Relaxed crystal structures

EuCd2Sb2 (P-3m1), relaxed in r2SCAN:
{"group": "P-3m1", "cell": {"a": 4.74, "c": 7.686}, "sites": [["Eu", "1a", 0, 0, 0], ["Cd", "2d", "1/3", "2/3", 0.3658], ["Sb", "2d", "1/3", "2/3", 0.7544]]}

Li2BaEuSb2 (P-3m1), relaxed in r2SCAN:
{"group": "P-3m1", "cell": {"a": 4.86, "c": 8.549}, "sites": [["Eu", "1a", 0, 0, 0], ["Ba", "1b", 0, 0, 0.5], ["Li", "2d", "1/3", "2/3", 0.7982], ["Sb", "2d", "1/3", "2/3", 0.2268]]}

Li2EuYbSb2 (Pmn21), relaxed in r2SCAN:
{"group": "Pmn2_1", "cell": {"a": 4.679, "b": 7.682, "c": 8.323}, "sites": [["Eu", "2a", 0, 0.7556, 0.704], ["Yb", "2a", 0, 0.2592, 0.7891], ["Li", "2a", 0, 0.9111, 0.0703], ["Li", "2a", 0, 0.4055, 0.4222], ["Sb", "2a", 0, 0.0136, 0.3975], ["Sb", "2a", 0, 0.5264, 0.0904]]}

LiEuSb (P-6m2), relaxed in r2SCAN:
{"group": "P-6m2", "cell": {"a": 4.618, "c": 4.407}, "sites": [["Eu", "1a", 0, 0, 0], ["Li", "1f", "2/3", "1/3", 0.5], ["Sb", "1d", "1/3", "2/3", 0.5]]}

Ca2EuSbN (P4/mmm), relaxed in r2SCAN:
{"group": "P4/mmm", "cell": {"a": 4.862, "c": 5.02}, "sites": [["Sb", "1a", 0, 0, 0], ["N", "1d", 0.5, 0.5, 0.5], ["Eu", "1c", 0.5, 0.5, 0], ["Ca", "2e", 0, 0.5, 0.5]]}
